Relaxed crystal structures

CsNaCrF6 (F-43m), relaxed in r2SCAN+U:
{"group": "F-43m", "cell": {"a": 8.494}, "sites": [["Cs", "4c", 0.25, 0.25, 0.25], ["Na", "4b", 0.5, 0.5, 0.5], ["Cr", "4a", 0, 0, 0], ["F", "24f", 0.2163, 0, 0]]}

CsCrF6 (R3m), relaxed in r2SCAN+U:
{"group": "R3m", "cell": {"a": 6.315, "c": 15.685}, "sites": [["Cs", "3a", 0, 0, 0.254], ["Cr", "3a", 0, 0, 0.0062], ["F", "9b", 0.133, 0.867, 0.0703], ["F", "9b", 0.8672, 0.1328, 0.9417]]}

Cs3Cr2F12 (Cm), relaxed in r2SCAN+U:
{"group": "Cm", "cell": {"a": 11.076, "b": 6.182, "c": 10.345, "beta": 90.5}, "sites": [["Cs", "2a", 0, 0, 0], ["Cs", "2a", 0.3104, 0, 0.4765], ["Cs", "2a", 0.6529, 0, 0.711], ["Cr", "2a", 0.3268, 0, 0.8496], ["Cr", "2a", 0.9812, 0, 0.3748], ["F", "2a", 0.114, 0, 0.2767], ["F", "2a", 0.1859, 0, 0.7515], ["F", "2a", 0.4686, 0, 0.942], ["F", "2a", 0.8464, 0, 0.4733], ["F", "4b", 0.0457, 0.2046, 0.4762], ["F", "4b", 0.2652, 0.2097, 0.9479], ["F", "4b", 0.3885, 0.2049, 0.744], ["F", "4b", 0.4182, 0.2961, 0.2757]]}

Cs3Cr2F12 (R3m), relaxed in PBEsol:
{"group": "R3m", "cell": {"a": 6.166, "c": 31.326}, "sites": [["Cs", "3a", 0, 0, 0.2884], ["Cs", "3a", 0, 0, 0.434], ["Cs", "3a", 0, 0, 0.8723], ["Cr", "3a", 0, 0, -0.003], ["Cr", "3a", 0, 0, 0.1625], ["F", "9b", 0.1385, 0.8615, 0.0286], ["F", "9b", 0.8649, 0.1351, 0.9624], ["F", "9b", 0.8609, 0.1391, 0.1304], ["F", "9b", 0.1372, 0.8628, 0.1966]]}
